Relaxed crystal structures

TlPaO3 (Pm-3m), relaxed in PBEsol:
{"group": "Pm-3m", "cell": {"a": 4.353}, "sites": [["Tl", "1a", 0, 0, 0], ["Pa", "1b", 0.5, 0.5, 0.5], ["O", "3c", 0, 0.5, 0.5]]}
